Relaxed structures from a DFT study of H at the Σ3 (112)[1-10] symmetric tilt grain boundary in fcc Cu

They can include metastable forms and reference structures, such as a clean host or a free molecule. Learned potentials proposed many of the starting structures, and made any amorphous part.

A slab (Cu232H), relaxed in r2SCAN with the first 20 atoms held:
233
Lattice="5.0567 6.1932 0 -5.0567 6.1932 0 0 0 54.39" pbc="T T F"
Cu -2.526 3.67 26.237
Cu 0.003 3.67 26.237
Cu 2.531 3.67 26.237
Cu 0.003 9.863 26.237
Cu -3.79 5.796 26.675
Cu -1.262 5.796 26.675
Cu 1.267 5.796 26.675
Cu 3.795 5.796 26.675
Cu -1.262 1.969 27.656
Cu 1.267 1.969 27.656
Cu -1.262 8.162 27.656
Cu 1.267 8.162 27.656
Cu 0.003 0.103 28.703
Cu -1.262 4.193 28.675
Cu 1.267 4.193 28.675
Cu -2.526 6.297 28.703
Cu 0.003 6.297 28.703
Cu 2.531 6.297 28.703
Cu -1.262 10.386 28.675
Cu 1.267 10.386 28.675
H 1.249 5.403 5.911
Cu -1.296 3.762 6.487
Cu 1.25 3.787 6.47
Cu -1.261 9.956 6.486
Cu 1.25 9.98 6.477
Cu -0.014 5.828 7.035
Cu 2.513 5.827 7.037
Cu -2.545 5.811 7.099
Cu -0.013 12.004 7.099
Cu 1.249 1.678 7.74
Cu -1.275 1.655 7.764
Cu -1.284 7.848 7.763
Cu 1.249 7.867 7.779
Cu -2.542 3.717 8.564
Cu -0.017 3.699 8.573
Cu 2.516 3.699 8.573
Cu -0.017 9.91 8.563
Cu -1.26 5.806 9.238
Cu 3.759 5.806 9.237
Cu -3.807 5.817 9.267
Cu 1.249 5.803 9.268
Cu -0.013 1.661 9.998
Cu -2.543 7.855 9.998
Cu -0.017 7.862 9.987
Cu 2.518 7.862 9.986
Cu -1.279 3.737 10.73
Cu 1.251 3.736 10.733
Cu -1.274 9.931 10.731
Cu 1.251 9.933 10.726
Cu -2.534 5.797 11.446
Cu -0.018 11.99 11.446
Cu -0.014 5.801 11.453
Cu 2.519 5.801 11.453
Cu -1.276 1.669 12.182
Cu 1.253 1.668 12.185
Cu -1.274 7.862 12.182
Cu 1.253 7.862 12.174
Cu -2.541 3.732 12.918
Cu -0.012 3.733 12.915
Cu 2.518 3.733 12.915
Cu -0.009 9.925 12.918
Cu -3.803 5.796 13.636
Cu -1.274 5.797 13.647
Cu 1.254 5.797 13.644
Cu 3.783 5.797 13.647
Cu -0.009 1.666 14.373
Cu -2.537 7.859 14.374
Cu -0.007 7.859 14.371
Cu 2.518 7.858 14.371
Cu -1.272 3.73 15.104
Cu 1.257 3.729 15.103
Cu -1.272 9.923 15.104
Cu 1.257 9.922 15.106
Cu -2.537 5.792 15.831
Cu -0.006 5.791 15.835
Cu 2.521 5.791 15.835
Cu -0.005 11.985 15.831
Cu -1.272 1.663 16.559
Cu 1.258 1.662 16.561
Cu -1.27 7.856 16.559
Cu 1.258 7.855 16.561
Cu -2.534 3.725 17.298
Cu -0.006 3.725 17.297
Cu 2.522 3.725 17.297
Cu -0.007 9.918 17.298
Cu -3.797 5.787 18.024
Cu -1.27 5.787 18.022
Cu 1.259 5.787 18.025
Cu 3.789 5.787 18.022
Cu -0.004 1.659 18.745
Cu -2.531 7.852 18.746
Cu -0.004 7.852 18.746
Cu 2.525 7.852 18.746
Cu -1.267 3.722 19.496
Cu 1.261 3.722 19.497
Cu -1.268 9.915 19.496
Cu 1.261 9.915 19.496
Cu -2.531 5.783 20.211
Cu -0.003 5.783 20.21
Cu 2.527 5.783 20.21
Cu -0.003 11.976 20.211
Cu -1.266 1.656 20.929
Cu 1.262 1.656 20.927
Cu -1.265 7.849 20.929
Cu 1.263 7.849 20.929
Cu -2.529 3.717 21.702
Cu -0.001 3.717 21.703
Cu 2.527 3.717 21.703
Cu -0.001 9.91 21.702
Cu -3.793 5.775 22.392
Cu -1.264 5.775 22.392
Cu 1.264 5.775 22.391
Cu 3.793 5.775 22.392
Cu 0.001 1.652 23.104
Cu -2.528 7.846 23.104
Cu 0.001 7.846 23.105
Cu 2.529 7.846 23.105
Cu -1.263 3.711 23.931
Cu 1.266 3.711 23.931
Cu -1.263 9.905 23.931
Cu 1.265 9.904 23.931
Cu -2.526 5.763 24.556
Cu 0.002 5.763 24.555
Cu 2.53 5.763 24.555
Cu 0.002 11.956 24.556
Cu -1.261 1.648 25.266
Cu 1.267 1.648 25.266
Cu -1.261 7.842 25.266
Cu 1.267 7.841 25.267
Cu 0.004 2.363 29.82
Cu -2.525 8.556 29.82
Cu 0.004 8.556 29.82
Cu 2.532 8.556 29.82
Cu -3.789 6.605 30.742
Cu -1.26 6.605 30.742
Cu 1.268 6.604 30.742
Cu 3.796 6.604 30.742
Cu -2.524 4.521 31.043
Cu 0.005 4.521 31.043
Cu 2.533 4.521 31.043
Cu 0.005 10.714 31.043
Cu -1.26 2.55 32.006
Cu 1.269 2.55 32.007
Cu -1.26 8.744 32.006
Cu 1.269 8.744 32.007
Cu 0.003 0.494 32.82
Cu -2.525 6.687 32.82
Cu 0.003 6.687 32.82
Cu 2.532 6.687 32.82
Cu -1.262 4.624 33.361
Cu 1.266 4.624 33.361
Cu -1.262 10.817 33.361
Cu 1.266 10.817 33.361
Cu 0.002 2.586 34.195
Cu -2.526 8.78 34.195
Cu 0.002 8.78 34.195
Cu 2.53 8.78 34.195
Cu -3.791 6.708 34.951
Cu -1.263 6.708 34.951
Cu 1.265 6.708 34.951
Cu 3.794 6.708 34.951
Cu -2.529 4.647 35.604
Cu 0 4.647 35.605
Cu 2.528 4.647 35.605
Cu 0 10.84 35.604
Cu -1.265 2.592 36.381
Cu 1.264 2.592 36.381
Cu -1.265 8.785 36.381
Cu 1.263 8.785 36.381
Cu -0.002 0.524 37.118
Cu -2.531 6.717 37.118
Cu -0.002 6.717 37.118
Cu 2.526 6.717 37.118
Cu -3.796 4.656 37.817
Cu -1.268 4.656 37.817
Cu 1.261 4.656 37.817
Cu 3.789 4.657 37.817
Cu -0.003 2.596 38.567
Cu -2.532 8.789 38.567
Cu -0.003 8.789 38.567
Cu 2.525 8.789 38.567
Cu -3.797 6.724 39.299
Cu -1.268 6.724 39.299
Cu 1.26 6.724 39.299
Cu 3.788 6.724 39.299
Cu -2.534 4.662 40.017
Cu -0.006 4.662 40.017
Cu 2.523 4.662 40.017
Cu -0.006 10.855 40.017
Cu -1.271 2.6 40.752
Cu 1.258 2.6 40.752
Cu -1.271 8.794 40.752
Cu 1.258 8.794 40.752
Cu -0.007 0.535 41.484
Cu -2.536 6.728 41.484
Cu -0.007 6.728 41.484
Cu 2.521 6.728 41.484
Cu -3.8 4.666 42.214
Cu -1.272 4.666 42.214
Cu 1.257 4.666 42.214
Cu 3.785 4.666 42.214
Cu -0.008 2.603 42.941
Cu -2.536 8.797 42.941
Cu -0.008 8.797 42.941
Cu 2.52 8.797 42.941
Cu -3.802 6.732 43.671
Cu -1.273 6.732 43.671
Cu 1.255 6.732 43.671
Cu 3.783 6.732 43.671
Cu -2.539 4.663 44.408
Cu -0.01 4.663 44.408
Cu 2.518 4.663 44.408
Cu -0.01 10.857 44.408
Cu -1.275 2.607 45.127
Cu 1.253 2.607 45.127
Cu -1.275 8.8 45.127
Cu 1.253 8.8 45.127
Cu -0.011 0.507 45.841
Cu -2.54 6.7 45.841
Cu -0.011 6.7 45.841
Cu 2.517 6.7 45.841
Cu -1.276 4.649 46.64
Cu 1.252 4.649 46.64
Cu 3.781 4.649 46.64
Cu 1.253 10.842 46.64
Cu -0.011 2.606 47.295
Cu -2.539 8.799 47.295
Cu -0.011 8.799 47.295
Cu 2.517 8.799 47.295
Cu -3.803 6.773 47.924
Cu -1.275 6.773 47.924
Cu 1.253 6.773 47.924
Cu 3.782 6.773 47.924

A slab (Cu232H), relaxed in r2SCAN with the first 20 atoms held:
233
Lattice="5.0567 6.1932 0 -5.0567 6.1932 0 0 0 54.39" pbc="T T F"
Cu -2.526 3.67 26.237
Cu 0.003 3.67 26.237
Cu 2.531 3.67 26.237
Cu 0.003 9.863 26.237
Cu -3.79 5.796 26.675
Cu -1.262 5.796 26.675
Cu 1.267 5.796 26.675
Cu 3.795 5.796 26.675
Cu -1.262 1.969 27.656
Cu 1.267 1.969 27.656
Cu -1.262 8.162 27.656
Cu 1.267 8.162 27.656
Cu 0.003 0.103 28.703
Cu -1.262 4.193 28.675
Cu 1.267 4.193 28.675
Cu -2.526 6.297 28.703
Cu 0.003 6.297 28.703
Cu 2.531 6.297 28.703
Cu -1.262 10.386 28.675
Cu 1.267 10.386 28.675
Cu -1.278 3.776 6.472
Cu 1.25 3.776 6.472
Cu -1.278 9.969 6.472
Cu 1.25 9.969 6.472
Cu -2.542 5.803 7.1
Cu -0.014 5.803 7.1
Cu 2.515 5.803 7.1
Cu -0.014 11.996 7.1
Cu -1.279 1.653 7.756
Cu 1.25 1.653 7.756
Cu -1.279 7.846 7.756
Cu 1.25 7.846 7.756
Cu -2.543 3.705 8.555
Cu -0.014 3.705 8.555
Cu 2.514 3.705 8.555
Cu -0.014 9.898 8.555
Cu -3.807 5.805 9.268
Cu -1.278 5.805 9.268
Cu 1.25 5.805 9.268
Cu 3.778 5.805 9.268
Cu -0.013 1.669 9.987
Cu -2.542 7.862 9.987
Cu -0.013 7.862 9.987
Cu 2.515 7.862 9.987
Cu -1.276 3.738 10.725
Cu 1.252 3.738 10.725
Cu -1.276 9.931 10.725
Cu 1.252 9.931 10.725
Cu -2.539 5.802 11.455
Cu -0.011 5.802 11.455
Cu 2.517 5.802 11.455
Cu -0.011 11.995 11.455
Cu -1.275 1.671 12.18
Cu 1.254 1.671 12.18
Cu -1.275 7.864 12.18
Cu 1.254 7.864 12.18
Cu -2.539 3.734 12.914
Cu -0.01 3.735 12.914
Cu 2.518 3.734 12.914
Cu -0.01 9.928 12.914
Cu -3.802 5.799 13.646
Cu -1.274 5.799 13.646
Cu 1.255 5.799 13.646
Cu 3.783 5.799 13.646
Cu -0.008 1.668 14.372
Cu -2.537 7.862 14.372
Cu -0.008 7.862 14.372
Cu 2.52 7.862 14.372
Cu -1.271 3.731 15.103
Cu 1.257 3.731 15.103
Cu -1.271 9.924 15.103
Cu 1.257 9.924 15.103
Cu -2.535 5.794 15.834
Cu -0.006 5.794 15.834
Cu 2.522 5.794 15.834
Cu -0.006 11.987 15.834
Cu -1.27 1.665 16.561
Cu 1.258 1.665 16.561
Cu -1.27 7.858 16.561
Cu 1.258 7.858 16.561
Cu -2.534 3.727 17.297
Cu -0.006 3.727 17.297
Cu 2.523 3.727 17.297
Cu -0.006 9.92 17.297
Cu -3.797 5.789 18.023
Cu -1.269 5.789 18.023
Cu 1.26 5.789 18.023
Cu 3.788 5.789 18.023
Cu -0.003 1.661 18.746
Cu -2.532 7.854 18.746
Cu -0.003 7.854 18.746
Cu 2.525 7.854 18.746
Cu -1.267 3.723 19.495
Cu 1.262 3.723 19.495
Cu -1.267 9.916 19.495
Cu 1.262 9.916 19.495
Cu -2.53 5.784 20.211
Cu -0.002 5.784 20.211
Cu 2.526 5.784 20.211
Cu -0.002 11.977 20.211
Cu -1.266 1.657 20.929
Cu 1.263 1.657 20.929
Cu -1.266 7.85 20.929
Cu 1.263 7.85 20.929
Cu -2.529 3.718 21.702
Cu -0.001 3.718 21.702
Cu 2.528 3.718 21.702
Cu -0.001 9.911 21.702
Cu -3.792 5.775 22.392
Cu -1.264 5.775 22.392
Cu 1.264 5.775 22.392
Cu 3.793 5.775 22.392
Cu 0.001 1.653 23.104
Cu -2.527 7.846 23.104
Cu 0.001 7.846 23.104
Cu 2.53 7.846 23.104
Cu -1.263 3.712 23.931
Cu 1.266 3.712 23.931
Cu -1.263 9.905 23.931
Cu 1.266 9.905 23.931
Cu -2.526 5.763 24.555
Cu 0.002 5.763 24.556
Cu 2.531 5.763 24.555
Cu 0.002 11.957 24.555
Cu -1.261 1.648 25.266
Cu 1.268 1.648 25.266
Cu -1.261 7.842 25.266
Cu 1.268 7.842 25.266
Cu 0.004 2.363 29.819
Cu -2.525 8.556 29.82
Cu 0.004 8.556 29.82
Cu 2.532 8.556 29.82
Cu -3.789 6.604 30.742
Cu -1.26 6.604 30.742
Cu 1.268 6.605 30.742
Cu 3.797 6.604 30.742
Cu -2.523 4.52 31.044
Cu 0.005 4.521 31.043
Cu 2.533 4.52 31.043
Cu 0.005 10.713 31.044
Cu -1.259 2.55 32.006
Cu 1.269 2.551 32.007
Cu -1.26 8.743 32.007
Cu 1.269 8.743 32.007
Cu 0.004 0.494 32.82
Cu -2.525 6.687 32.82
Cu 0.004 6.687 32.82
Cu 2.532 6.687 32.82
Cu -1.261 4.623 33.361
Cu 1.267 4.624 33.36
Cu -1.262 10.817 33.361
Cu 1.267 10.817 33.361
Cu 0.002 2.586 34.196
Cu -2.526 8.779 34.196
Cu 0.002 8.78 34.194
Cu 2.531 8.779 34.195
Cu -3.791 6.707 34.951
Cu -1.263 6.707 34.951
Cu 1.266 6.708 34.951
Cu 3.794 6.707 34.951
Cu -2.528 4.647 35.605
Cu 0.001 4.647 35.603
Cu 2.528 4.646 35.604
Cu 0 10.84 35.606
Cu -1.265 2.592 36.381
Cu 1.264 2.591 36.381
Cu -1.264 8.784 36.381
Cu 1.264 8.785 36.38
Cu -0.002 0.524 37.118
Cu -2.53 6.717 37.118
Cu -0.001 6.716 37.118
Cu 2.527 6.716 37.117
Cu -3.795 4.657 37.82
Cu -1.266 4.656 37.817
Cu 1.261 4.656 37.817
Cu 3.789 4.656 37.817
Cu -0.002 2.596 38.566
Cu -2.531 8.789 38.567
Cu -0.001 8.789 38.566
Cu 2.525 8.789 38.567
Cu -3.796 6.724 39.299
Cu -1.267 6.723 39.298
Cu 1.261 6.723 39.299
Cu 3.789 6.723 39.299
Cu -2.531 4.661 40.019
Cu -0.004 4.662 40.019
Cu 2.523 4.662 40.02
Cu -0.006 10.854 40.019
Cu -1.271 2.599 40.75
Cu -1.269 8.792 40.749
Cu 1.258 2.602 40.754
Cu 1.259 8.793 40.755
Cu -0.007 0.535 41.484
Cu -2.534 6.729 41.484
Cu -0.006 6.728 41.483
Cu 2.522 6.728 41.484
Cu -3.799 4.664 42.21
Cu -1.267 4.665 42.219
Cu 1.258 4.669 42.22
Cu 3.782 4.665 42.219
Cu -0.011 2.607 42.936
Cu -2.531 8.8 42.936
Cu -0.01 8.798 42.944
Cu 2.524 8.798 42.944
Cu -3.801 6.729 43.665
Cu -1.268 6.733 43.67
Cu 1.256 6.735 43.669
Cu 3.781 6.733 43.67
Cu -2.536 4.668 44.402
Cu -0.003 4.663 44.429
Cu 2.513 4.663 44.43
Cu -0.011 10.861 44.402
Cu -1.266 2.607 45.138
Cu 1.254 2.603 45.099
Cu -1.283 8.8 45.138
Cu 1.254 8.804 45.117
Cu -0.008 0.523 45.839
Cu -2.541 6.716 45.839
Cu -0.003 6.701 45.844
Cu 2.51 6.701 45.843
Cu -1.297 4.66 46.626
Cu 3.804 4.66 46.626
Cu 1.253 10.84 46.623
Cu 1.254 4.665 46.708
Cu -0.004 2.614 47.333
Cu -2.546 8.807 47.333
Cu -0.012 8.806 47.288
Cu 2.52 8.806 47.287
Cu -3.803 6.727 47.927
Cu -1.269 6.781 47.916
Cu 1.254 6.811 47.944
Cu 3.777 6.781 47.916
H 1.252 3.548 48.033
